Relaxed structures: Fm-3m Rb2O(100) on Pm-3m Ca3BiN(110)

3 cells of Rb2O(100) on 2 of Ca3BiN(110), with [011] along [001]; the film is strained by +2.9% and −3.0% in the plane and +0.3% along its normal. The learned potential PET-MAD placed the film on the substrate, for up to three pairs of terminations. DFT then relaxed up to 6 Å on each side of the interface, with the rest of the substrate held and the rest of the film rigid, and the same atoms of each slab alone.

The interface (14 Bi, 42 Ca, 14 N, 18 O and 36 Rb atoms), relaxed in r2SCAN+rVV10:
124
Lattice="4.8769 0 0 0 13.794 0 0 0 57.6" pbc="T T F"
Ca 2.435 5.337 6.682
Ca 2.435 12.234 6.682
Ca 0.001 3.282 8.001
N 2.434 3.603 8.041
Bi 4.875 6.813 8.034
Ca 0.001 10.179 8.001
N 2.434 10.5 8.041
Bi 4.875 13.71 8.034
Ca 2.44 1.623 9.564
Ca 2.44 8.52 9.564
Ca 2.439 5.089 9.873
Ca 2.439 11.986 9.873
Ca 0.001 0.014 11.455
N 2.437 0.005 11.473
Bi 4.874 3.398 11.47
Ca 0.001 6.911 11.455
N 2.437 6.902 11.473
Bi 4.874 10.295 11.47
Ca 2.438 1.724 13.163
Ca 2.438 5.173 13.163
Ca 2.438 8.621 13.163
Ca 2.438 12.07 13.163
Bi 0 0 14.887
Ca 0 3.449 14.887
N 2.438 3.449 14.887
Bi 0 6.897 14.887
Ca 0 10.346 14.887
N 2.438 10.346 14.887
Ca 2.438 1.724 16.611
Ca 2.438 5.173 16.611
Ca 2.438 8.621 16.611
Ca 2.438 12.07 16.611
Ca 0 0 18.336
N 2.438 0 18.336
Bi 0 3.449 18.336
Ca 0 6.897 18.336
N 2.438 6.897 18.336
Bi 0 10.346 18.336
Ca 2.438 1.724 20.06
Ca 2.438 5.173 20.06
Ca 2.438 8.621 20.06
Ca 2.438 12.07 20.06
Bi 0 0 21.784
Ca 0 3.449 21.784
N 2.438 3.449 21.784
Bi 0 6.897 21.784
Ca 0 10.346 21.784
N 2.438 10.346 21.784
Ca 2.438 1.724 23.509
Ca 2.438 5.173 23.509
Ca 2.438 8.621 23.509
Ca 2.438 12.07 23.509
Ca 0.001 0.008 25.238
N 2.44 0.006 25.232
Bi 4.875 3.416 25.212
N 2.435 6.89 25.193
Ca 4.875 6.9 25.204
Bi 0.001 10.326 25.179
Ca 2.435 5.161 26.887
Ca 2.442 12.038 26.895
Ca 2.436 8.523 27.022
Ca 2.436 1.65 27.082
Ca 0 3.464 28.514
Ca 0.002 10.22 28.462
N 2.425 3.578 28.648
Bi 4.857 6.859 28.613
N 2.444 10.353 28.562
Bi 0.018 13.679 28.701
Ca 2.437 11.868 30.242
Ca 2.398 5.364 30.264
Rb 2.578 1.799 30.929
Rb 2.393 8.534 31.024
O 2.255 10.988 32.225
Rb 0.106 13.087 32.322
O 2.331 5.628 32.402
O 2.1 0.949 33.327
Rb 4.739 5.57 33.684
Rb 4.754 10.236 34.037
Rb 2.231 3.474 34.358
Rb 2.305 7.69 34.456
Rb 4.598 1.305 34.619
Rb 2.352 12.483 34.585
O 4.752 8.11 35.787
O 4.734 3.629 36.045
O 4.773 12.6 36.025
Rb 4.776 1.253 37.704
Rb 2.337 3.552 37.696
Rb 4.776 5.851 37.704
Rb 2.337 8.15 37.696
Rb 4.776 10.449 37.704
Rb 2.337 12.748 37.696
O 2.338 1.253 39.381
O 2.338 5.851 39.381
O 2.338 10.449 39.381
Rb 4.776 1.253 41.058
Rb 2.337 3.552 41.066
Rb 4.776 5.851 41.058
Rb 2.337 8.15 41.066
Rb 4.776 10.449 41.058
Rb 2.337 12.748 41.066
O 4.776 3.552 42.742
O 4.776 8.15 42.742
O 4.776 12.748 42.742
Rb 4.776 1.253 44.427
Rb 2.337 3.552 44.419
Rb 4.776 5.851 44.427
Rb 2.337 8.15 44.419
Rb 4.776 10.449 44.427
Rb 2.337 12.748 44.419
O 2.33 1.255 46.08
O 2.33 5.853 46.08
O 2.33 10.451 46.08
Rb 4.769 1.252 47.598
Rb 4.769 5.85 47.598
Rb 4.769 10.448 47.598
Rb 2.329 3.55 48.057
Rb 2.329 8.148 48.057
Rb 2.329 12.746 48.057
O 4.766 3.554 49.396
O 4.766 8.152 49.396
O 4.766 12.75 49.396
Rb 4.782 1.26 50.912
Rb 4.782 5.858 50.912
Rb 4.782 10.456 50.912

The strained slab of Fm-3m Rb2O(100) alone (18 O and 36 Rb atoms), relaxed in r2SCAN+rVV10:
54
Lattice="4.8769 0 0 0 13.794 0 0 0 33.6" pbc="T T F"
Rb 2.327 3.576 6.979
Rb 2.327 8.174 6.979
Rb 2.327 12.772 6.979
O 2.326 1.275 8.445
O 2.326 5.873 8.445
O 2.326 10.471 8.445
Rb 4.764 1.274 9.809
Rb 4.764 5.872 9.809
Rb 4.764 10.47 9.809
Rb 2.326 3.572 10.263
Rb 2.326 8.17 10.263
Rb 2.326 12.768 10.263
O 4.766 3.572 11.758
O 4.766 8.17 11.758
O 4.766 12.768 11.758
Rb 4.77 1.273 13.445
Rb 2.331 3.572 13.437
Rb 4.77 5.871 13.445
Rb 2.331 8.17 13.437
Rb 4.77 10.469 13.445
Rb 2.331 12.768 13.437
O 2.332 1.274 15.122
O 2.332 5.872 15.122
O 2.332 10.47 15.122
Rb 4.77 1.273 16.798
Rb 2.331 3.572 16.806
Rb 4.77 5.871 16.798
Rb 2.331 8.17 16.806
Rb 4.77 10.469 16.798
Rb 2.331 12.768 16.806
O 4.77 3.573 18.483
O 4.77 8.171 18.483
O 4.77 12.769 18.483
Rb 4.77 1.273 20.168
Rb 2.331 3.572 20.16
Rb 4.77 5.871 20.168
Rb 2.331 8.17 20.16
Rb 4.77 10.469 20.168
Rb 2.331 12.768 20.16
O 2.324 1.275 21.821
O 2.324 5.873 21.821
O 2.324 10.471 21.821
Rb 4.764 1.272 23.339
Rb 4.764 5.87 23.339
Rb 4.764 10.468 23.339
Rb 2.324 3.57 23.797
Rb 2.324 8.168 23.797
Rb 2.324 12.766 23.797
O 4.76 3.575 25.137
O 4.76 8.173 25.137
O 4.76 12.771 25.137
Rb 4.776 1.281 26.653
Rb 4.776 5.879 26.653
Rb 4.776 10.477 26.653
